Relaxed surfaces of V2O5 (P42/m)

Miller indices refer to the conventional cell with roughly a = 6.4 Å, c = 3.6 Å. A slab's termination, or an adsorbate's site, needn't be the most stable one. Unless it was free, the lattice is the bulk crystal's, which may come from another functional.

A (211) slab (50 O and 20 V atoms), relaxed in r2SCAN+D4 with the first 20 atoms held:
70
Lattice="7.5529 0 0 -3.273 9.1331 0 0 0 25.8562" pbc="T T F"
O 5.337 2.789 10.92
V 1.919 2.504 11.443
V -1.378 8.381 11.744
V 5.028 1.568 11.835
V 1.731 7.445 12.136
O 1.495 0.779 12.744
O -1.687 7.16 12.658
O 0.524 8.712 12.802
O 6.42 1.468 12.928
O 1.007 6.035 12.928
O 3.073 7.671 12.89
O -1.059 4.399 12.966
O 3.791 2.157 13.112
O 1.49 3.358 13.054
O 3.7 4.909 13.198
V 0.283 4.624 13.721
V 0.258 1.368 14.021
V 3.392 3.688 14.112
V 3.367 0.432 14.413
O -0.05 0.147 14.936
O 2.091 2.83 7.757
O 4.314 4.476 7.761
O 2.44 0.157 8.294
O -0.699 6.277 8.289
O 4.13 7.185 8.347
O -0.847 3.401 8.435
O 1.823 5.38 8.387
V 2.807 3.951 8.58
V 5.218 5.748 8.601
O 1.638 8.276 8.616
O 6.987 0.667 8.701
O 4.601 1.807 8.711
V 3.672 0.243 9.251
V 6.218 2.157 9.267
V 0.7 6.253 9.456
V 3.404 8.232 9.468
O 5.049 5.46 10.137
O 2.687 3.662 10.397
O 0.279 5.15 10.481
O 2.328 6.879 10.508
O -0.128 7.824 10.471
O 0.51 2.256 10.689
O -2.848 8.384 10.657
O 3.106 1.208 10.845
O 5.463 0.202 10.873
O 2.18 1.728 15.011
O -0.176 2.735 14.983
O 4.777 0.68 15.167
O 4.862 3.685 15.199
O -0.315 5.19 15.348
O 2.142 4.245 15.385
O 1.734 6.919 15.375
O -0.673 8.408 15.459
O 4.517 6.609 15.719
V 6.163 3.837 16.388
V 1.314 5.816 16.4
V 6.621 0.779 16.589
V 1.614 2.693 16.605
O 0.685 1.129 17.146
O 5.853 2.269 17.155
O 0.375 3.793 17.24
V 4.348 6.322 17.255
V -0.794 8.119 17.276
O 2.861 8.668 17.421
O 5.437 4.885 17.509
O 0.19 6.689 17.469
O 2.847 2.779 17.562
O 2.713 5.793 17.567
O 3.195 0.106 18.099
O -2.3 7.593 18.095

A (101) slab (40 O and 16 V atoms), relaxed in r2SCAN+D4:
56
Lattice="6.6847 0 0 0 7.5529 0 0 0 26.6539" pbc="T T F"
O 1.292 6.213 6.834
O 2.144 3.026 7.626
O 5.476 6.906 7.615
O 6.531 1.893 8.07
V 0.307 6.119 8.061
O 3.115 0.668 8.289
V 1.645 1.743 8.357
O 0.076 4.496 8.669
V 4.584 0.066 8.981
O 4.398 3.377 8.956
V 5.894 3.077 9.293
O 0.838 7.22 9.338
O 4.261 6.364 9.861
O 1.462 2.067 10.098
O 5.323 1.253 10.276
O 2.154 4.633 10.726
V 0.899 0.028 11.138
O 6.265 3.574 11.133
V 1.856 3.281 11.439
O 2.393 7.384 11.516
O 3.424 2.569 11.782
O 0.038 6.195 11.784
V 4.979 1.728 12.064
O 0.329 1.32 12.346
O 4.394 5.138 12.414
V 5.904 4.774 12.498
O 4.582 0.4 12.765
O 1.261 3.638 13.151
O 5.424 2.909 13.503
O 2.102 6.146 13.889
O 2.291 1.408 14.24
V 0.781 1.772 14.156
O 6.356 5.226 14.308
V 1.706 4.818 14.59
O 6.647 0.351 14.87
O 3.261 3.978 14.872
O 4.292 6.715 15.137
V 4.829 3.265 15.215
O 0.42 2.972 15.521
V 5.786 6.519 15.516
O 4.531 1.913 15.928
O 1.362 5.293 16.378
O 5.223 4.479 16.556
O 2.424 0.183 16.793
O 5.847 6.879 17.316
V 0.791 3.469 17.361
O 2.286 3.169 17.698
V 2.101 6.48 17.673
O 6.609 2.05 17.984
V 5.04 4.803 18.297
O 3.57 5.878 18.365
V 6.377 0.427 18.593
O 0.154 4.653 18.584
O 4.541 3.52 19.028
O 1.209 7.193 19.039
O 5.392 0.333 19.82

A (121) slab (50 O and 20 V atoms), relaxed in r2SCAN+D4 with the first 24 atoms held:
70
Lattice="7.5529 0 0 3.273 9.1331 0 0 0 26.0177" pbc="T T F"
O 5.393 8.49 11.115
O 6.976 4.069 11.38
O 3.761 6.495 11.431
V 5.634 4.806 11.659
O 5.967 1.445 11.835
O 2.216 4.264 11.905
V 2.549 0.903 12.081
O 7.694 8.347 12.309
O 1.207 1.639 12.361
O 6.063 6.351 12.625
V 5.658 0.445 12.987
O 4.91 3.914 13.009
V 4.161 7.383 13.031
O 10.323 8.481 13.009
O 3.756 1.478 13.393
O 8.612 6.19 13.657
O 5.398 8.615 13.709
V 7.27 6.926 13.936
O 7.603 3.565 14.112
O 3.853 6.384 14.183
V 4.185 3.023 14.359
O 6.058 1.334 14.586
O 2.843 3.759 14.638
O 7.7 8.471 14.902
O 2.74 5.981 6.449
O 7.089 6.415 7.348
O 4.961 4.816 7.687
V 3.468 5.809 7.828
O 7.625 3.835 7.877
O 2.97 2.744 8.164
V 6.577 5.244 8.245
O 1.026 0.877 8.49
O 4.088 7.34 8.483
V 1.214 2.65 8.56
O 5.518 2.109 9.005
O 2.34 5.198 9.011
V 4.137 2.673 9.508
O 7.553 8.388 9.479
V 4.166 8.661 9.613
O 6.293 6.038 9.902
O 1.122 2.897 10.092
O 10.293 8.809 10.222
O 4.397 4.213 10.386
O 3.414 1.627 10.727
V 7.235 7.455 10.694
V 2.505 5.405 10.863
O 8.652 6.453 10.914
O 1.167 1.376 15.104
V 7.314 2.424 15.155
V 2.584 0.374 15.324
O 6.405 6.202 15.29
O 5.422 3.616 15.631
O 10.352 8.153 15.796
O 8.697 4.932 15.926
O 3.527 1.791 16.116
V 8.926 8.301 16.405
V 5.682 5.156 16.51
O 5.539 8.574 16.539
O 7.48 2.631 17.006
O 4.301 5.72 17.013
O 5.731 0.489 17.535
V 8.605 5.179 17.458
O 8.793 6.952 17.528
V 3.242 2.585 17.772
O 6.849 5.085 17.854
O 2.194 3.993 18.141
V 6.351 2.02 18.19
O 4.858 3.013 18.331
O 2.73 1.414 18.67
O 7.079 1.848 19.569
